Relaxed crystal structures

ZrTc2Te (Fm-3m), relaxed in r2SCAN+rVV10:
{"group": "Fm-3m", "cell": {"a": 6.447}, "sites": [["Zr", "4a", 0, 0, 0], ["Te", "4b", 0.5, 0.5, 0.5], ["Tc", "8c", 0.25, 0.25, 0.25]]}
